Relaxed crystal structures

VPd5Se (P4/mmm), relaxed in r2SCAN:
{"group": "P4/mmm", "cell": {"a": 3.964, "c": 7.114}, "sites": [["V", "1c", 0.5, 0.5, 0], ["Pd", "1a", 0, 0, 0], ["Pd", "4i", 0, 0.5, 0.266], ["Se", "1b", 0, 0, 0.5]]}

TiPd5Se (P4/mmm), relaxed in r2SCAN:
{"group": "P4/mmm", "cell": {"a": 3.982, "c": 7.135}, "sites": [["Ti", "1c", 0.5, 0.5, 0], ["Pd", "1a", 0, 0, 0], ["Pd", "4i", 0, 0.5, 0.2604], ["Se", "1b", 0, 0, 0.5]]}

NiPd5Se (P4/mmm), relaxed in r2SCAN:
{"group": "P4/mmm", "cell": {"a": 3.944, "c": 7.006}, "sites": [["Ni", "1c", 0.5, 0.5, 0], ["Pd", "1a", 0, 0, 0], ["Pd", "4i", 0, 0.5, 0.268], ["Se", "1b", 0, 0, 0.5]]}

Ni3Pd5Se (Amm2), relaxed in r2SCAN:
{"group": "Amm2", "cell": {"a": 3.875, "b": 3.876, "c": 17.341}, "sites": [["Se", "2a", 0, 0, 0], ["Pd", "2b", 0.5, 0, 0.1], ["Pd", "2a", 0, 0, 0.6005], ["Ni", "2a", 0, 0, 0.2015], ["Ni", "2b", 0.5, 0, 0.7025], ["Ni", "2b", 0.5, 0, 0.289], ["Pd", "2a", 0, 0, 0.7931], ["Pd", "2a", 0, 0, 0.4037], ["Pd", "2b", 0.5, 0, 0.9034]]}

Ni3Pd5Se2 (P1), relaxed in r2SCAN:
{"group": "P1", "cell": {"a": 5.192, "b": 5.295, "c": 5.229, "alpha": 94.05, "beta": 97.03, "gamma": 88.84}, "sites": [["Ni", "1a", 0.374, 0.232, 0.154], ["Ni", "1a", 0.1202, 0.6632, 0.259], ["Ni", "1a", 0.8319, 0.8352, 0.5842], ["Pd", "1a", 0.6251, 0.8, 0.0854], ["Pd", "1a", 0.212, 0.5218, 0.7727], ["Pd", "1a", 0.7388, 0.3268, 0.8501], ["Pd", "1a", 0.9032, 0.2448, 0.3567], ["Pd", "1a", 0.342, 0.0152, 0.6108], ["Se", "1a", 0.0538, -0.0315, -0.0286], ["Se", "1a", 0.525, 0.5389, 0.4566]]}

Ni2Pd9InSe2 (P4/mmm), relaxed in r2SCAN:
{"group": "P4/mmm", "cell": {"a": 3.996, "c": 13.853}, "sites": [["Ni", "1a", 0, 0, 0], ["Ni", "1c", 0.5, 0.5, 0], ["Pd", "4i", 0, 0.5, 0.1206], ["Se", "2g", 0, 0, 0.2403], ["Pd", "4i", 0, 0.5, 0.3555], ["Pd", "1b", 0, 0, 0.5], ["In", "1d", 0.5, 0.5, 0.5]]}

Ni4Pd11ZnSe2 (P4/mmm), relaxed in r2SCAN:
{"group": "P4/mmm", "cell": {"a": 3.886, "c": 17.541}, "sites": [["Ni", "2f", 0, 0.5, 0], ["Ni", "2h", 0.5, 0.5, 0.0881], ["Pd", "2g", 0, 0, 0.092], ["Pd", "4i", 0, 0.5, 0.2013], ["Se", "2g", 0, 0, 0.2956], ["Pd", "4i", 0, 0.5, 0.3894], ["Pd", "1b", 0, 0, 0.5], ["Zn", "1d", 0.5, 0.5, 0.5]]}

Ni4Pd11CdSe2 (P4/mmm), relaxed in r2SCAN:
{"group": "P4/mmm", "cell": {"a": 3.922, "c": 17.572}, "sites": [["Ni", "2f", 0, 0.5, 0], ["Ni", "2h", 0.5, 0.5, 0.0864], ["Pd", "2g", 0, 0, 0.0902], ["Pd", "4i", 0, 0.5, 0.1983], ["Se", "2g", 0, 0, 0.2909], ["Pd", "4i", 0, 0.5, 0.3825], ["Pd", "1b", 0, 0, 0.5], ["Cd", "1d", 0.5, 0.5, 0.5]]}

Ni4Pd11ZnSe2 (Pmmm), relaxed in r2SCAN:
{"group": "Pmmm", "cell": {"a": 3.844, "b": 3.799, "c": 18.346}, "sites": [["Zn", "1a", 0, 0, 0], ["Pd", "1f", 0.5, 0.5, 0], ["Ni", "2s", 0.5, 0, 0.1047], ["Pd", "2r", 0, 0.5, 0.1016], ["Ni", "2t", 0.5, 0.5, 0.1983], ["Pd", "2q", 0, 0, 0.2025], ["Pd", "2r", 0, 0.5, 0.3074], ["Pd", "2s", 0.5, 0, 0.3078], ["Se", "2q", 0, 0, 0.4006], ["Pd", "1d", 0.5, 0, 0.5], ["Pd", "1g", 0, 0.5, 0.5]]}
